Relaxed structures: P63/mmc Mg(0001) on R-3m Sr3P2O8(0001)

3 cells of Mg(0001) on 1 of Sr3P2O8(0001), with [01-10] along [1-210]; the film is strained by −1.4% and −1.4% in the plane and +0.8% along its normal. The learned potential PET-MAD placed the film on the substrate, for up to three pairs of terminations. DFT then relaxed up to 6 Å on each side of the interface, with the rest of the substrate held and the rest of the film rigid, and the same atoms of each slab alone.

The interface (Mg15O24P6Sr9), relaxed in r2SCAN+rVV10:
54
Lattice="5.3633 0 0 -2.6816 4.6447 0 0 0 44.8" pbc="T T F"
Sr -2.68 4.644 6.642
O 2.671 0.104 7.004
O 1.434 2.281 7.013
O 3.938 2.265 7.016
P 2.681 1.547 7.548
O 2.68 4.639 8.949
Sr 0.002 3.102 8.954
O 2.679 1.536 9.09
P 2.681 4.644 10.482
O 0.002 1.458 10.989
O -1.422 3.913 10.993
O 1.417 3.918 10.993
Sr 2.682 1.548 11.516
Sr 0 3.096 13.068
O 1.258 0.726 13.608
O 4.105 0.726 13.608
O 2.682 3.192 13.608
P 0 0 14.134
O 0 3.096 15.502
Sr 2.682 1.548 15.582
O 0 0 15.663
P 0 3.096 17.031
O -1.258 2.37 17.557
O 1.258 2.37 17.557
O 0 4.549 17.557
Sr 0 0 18.097
Sr 2.682 1.548 19.649
O 0.006 1.643 20.116
O -1.255 3.826 20.119
O 1.271 3.829 20.244
P -0.014 3.086 20.67
Sr 0.147 0.086 22.184
O 2.401 1.379 22.168
O -0.135 3.013 22.191
P 2.738 1.578 23.66
O 4.05 0.88 24.022
O 2.784 3.065 24.016
O 1.609 0.926 24.545
Sr 0.074 3.136 24.536
Mg 1.634 0.939 26.77
Mg -1.041 2.49 27.829
Mg 1.648 4.031 27.752
Mg -0.109 0.94 30.353
Mg 2.536 2.482 30.366
Mg -0.133 4.061 30.369
Mg 1.656 0.943 32.977
Mg -1.025 2.491 32.977
Mg 1.656 4.039 32.977
Mg -0.131 0.939 35.589
Mg 2.551 2.487 35.589
Mg -0.131 4.036 35.589
Mg 1.657 0.943 38.223
Mg -1.025 2.491 38.223
Mg 1.657 4.04 38.223

The strained slab of P63/mmc Mg(0001) alone (Mg15), relaxed in r2SCAN+rVV10:
15
Lattice="5.3633 0 0 -2.6816 4.6447 0 0 0 24" pbc="T T F"
Mg 1.66 0.918 6.755
Mg -1.021 2.466 6.76
Mg 1.66 4.015 6.758
Mg -0.127 0.914 9.391
Mg 2.553 2.462 9.393
Mg -0.128 4.011 9.393
Mg 1.66 0.917 11.998
Mg -1.022 2.465 11.998
Mg 1.66 4.013 11.998
Mg -0.128 0.913 14.611
Mg 2.554 2.462 14.611
Mg -0.128 4.01 14.611
Mg 1.66 0.917 17.245
Mg -1.021 2.465 17.245
Mg 1.66 4.014 17.245
